Relaxed structures: RbSr3AsSe2

In RbSr3AsSe2, one As atom in 4 was replaced by Sn or Te. All runs used one cell of 28 atoms, in which the atoms and the lattice relaxed.

RbSr3AsSe2 (P4/mmm), relaxed in PBEsol (VASP):
{"group": "P4/mmm", "cell": {"a": 6.417, "c": 6.085}, "sites": [["As", "1a", 0, 0, 0], ["Rb", "1d", 0.5, 0.5, 0.5], ["Se", "2e", 0, 0.5, 0.5], ["Sr", "1b", 0, 0, 0.5], ["Sr", "2f", 0, 0.5, 0]]}

RbSr3AsSe2 (P4/mmm), relaxed in PBE+D3(BJ) (CP2K):
{"group": "P4/mmm", "cell": {"a": 6.473, "c": 6.13}, "sites": [["As", "1a", 0, 0, 0], ["Rb", "1d", 0.5, 0.5, 0.5], ["Se", "2e", 0, 0.5, 0.5], ["Sr", "1b", 0, 0, 0.5], ["Sr", "2f", 0, 0.5, 0]]}

Sn substituting for As in RbSr3AsSe2 (P4/mmm), 1 in 4, relaxed in PBEsol (VASP):
{"group": "I4/mmm", "cell": {"a": 12.928, "c": 12.204}, "sites": [["As", "2b", 0, 0, 0.5], ["As", "4c", 0, 0.5, 0], ["Rb", "8f", 0.25, 0.25, 0.25], ["Se", "16n", 0, 0.2491, 0.2511], ["Sn", "2a", 0, 0, 0], ["Sr", "4d", 0, 0.5, 0.25], ["Sr", "4e", 0, 0, 0.2592], ["Sr", "8i", 0, 0.262, 0], ["Sr", "8j", 0, 0.2524, 0.5]]}

Sn substituting for As in RbSr3AsSe2 (P4/mmm), 1 in 4, relaxed in PBE+D3(BJ) (CP2K):
{"group": "I4/mmm", "cell": {"a": 13.04, "c": 12.308}, "sites": [["As", "2b", 0, 0, 0.5], ["As", "4c", 0, 0.5, 0], ["Rb", "8f", 0.25, 0.25, 0.25], ["Se", "16n", 0, 0.2491, 0.2513], ["Sn", "2a", 0, 0, 0], ["Sr", "4d", 0, 0.5, 0.25], ["Sr", "4e", 0, 0, 0.2597], ["Sr", "8i", 0, 0.2617, 0], ["Sr", "8j", 0, 0.2523, 0.5]]}

Te substituting for As in RbSr3AsSe2 (P4/mmm), 1 in 4, relaxed in PBEsol (VASP):
{"group": "I4/mmm", "cell": {"a": 12.905, "c": 12.235}, "sites": [["As", "2b", 0, 0, 0.5], ["As", "4c", 0, 0.5, 0], ["Rb", "8f", 0.25, 0.25, 0.25], ["Se", "16n", 0, 0.2493, 0.2487], ["Sr", "4d", 0, 0.5, 0.25], ["Sr", "4e", 0, 0, 0.2577], ["Sr", "8i", 0, 0.263, 0], ["Sr", "8j", 0, 0.2491, 0.5], ["Te", "2a", 0, 0, 0]]}

Te substituting for As in RbSr3AsSe2 (P4/mmm), 1 in 4, relaxed in PBE+D3(BJ) (CP2K):
{"group": "I4/mmm", "cell": {"a": 13.01, "c": 12.319}, "sites": [["As", "2b", 0, 0, 0.5], ["As", "4c", 0, 0.5, 0], ["Rb", "8f", 0.25, 0.25, 0.25], ["Se", "16n", 0, 0.2491, 0.2486], ["Sr", "4d", 0, 0.5, 0.25], ["Sr", "4e", 0, 0, 0.2576], ["Sr", "8i", 0, 0.2627, 0], ["Sr", "8j", 0, 0.2491, 0.5], ["Te", "2a", 0, 0, 0]]}
